Relaxed point defects in HgCdTe2 (P-4m2)

Each is one defect in a periodic cell, named by the atoms that it adds and removes. Nearby atoms may have rearranged, and its site needn't be the most stable one. Unless it was free, the lattice is the bulk crystal's, which may come from another functional.

One interstitial Si atom (Cd16Hg16SiTe32), relaxed in r2SCAN+rVV10 with the lattice free:
65
Lattice="-9.2984 -9.2736 -0.0414 -9.2984 9.2736 -0.0415 27.8367 0 -12.928" pbc="T T T"
Hg 13.889 -4.605 -12.959
Hg 14.078 0.004 -12.955
Hg 13.889 4.614 -12.959
Hg 18.482 0.004 -12.899
Hg 22.934 0.004 -12.817
Si 10.297 0.004 -12.161
Te 13.967 -6.939 -11.323
Te 13.95 -2.309 -11.306
Te 18.572 -2.283 -11.277
Te 13.95 2.318 -11.306
Te 18.572 2.292 -11.277
Te 13.967 6.947 -11.323
Te 9.365 -2.535 -11.229
Te 9.365 2.544 -11.229
Cd 11.621 -6.981 -9.741
Cd 7 -2.326 -9.72
Cd 16.253 -2.325 -9.66
Cd 7 2.335 -9.72
Cd 16.253 2.334 -9.66
Cd 11.621 6.99 -9.741
Cd 11.671 -2.383 -9.621
Cd 11.671 2.392 -9.621
Te 11.61 -4.721 -8.063
Te 6.977 -4.629 -8.078
Te 2.329 0.004 -8.123
Te 6.975 0.004 -8.118
Te 11.62 0.004 -8.102
Te 6.977 4.638 -8.078
Te 11.61 4.73 -8.063
Te 16.247 0.004 -8.048
Hg -0.006 -4.613 -6.473
Hg 4.625 -4.505 -6.526
Hg -4.684 0.004 -6.492
Hg -0.022 0.004 -6.533
Hg 4.649 0.004 -6.488
Hg 9.299 0.004 -6.482
Hg 4.625 4.514 -6.526
Hg -0.006 4.622 -6.473
Te -4.725 -2.399 -5.003
Te -4.725 2.408 -5.003
Te 0.012 -6.95 -4.878
Te 0.012 6.959 -4.878
Te 0.019 -2.288 -4.84
Te 4.658 -2.278 -4.809
Te 0.019 2.297 -4.84
Te 4.658 2.287 -4.809
Cd -2.397 -2.44 -3.412
Cd -2.397 2.449 -3.412
Cd -2.303 -6.928 -3.264
Cd -6.962 -2.307 -3.289
Cd -6.962 2.316 -3.289
Cd -2.303 6.937 -3.264
Cd 2.329 -2.309 -3.193
Cd 2.329 2.318 -3.193
Te -3.091 0.004 -2.153
Te -11.544 0.004 -1.722
Te -7.092 0.004 -1.661
Te -6.95 -4.614 -1.646
Te -2.316 -4.625 -1.627
Te 2.51 0.004 -1.565
Te -6.95 4.623 -1.646
Te -2.316 4.634 -1.627
Hg -0.927 0.004 -0.558
Hg -9.292 -4.539 -0.05
Hg -9.292 4.548 -0.05
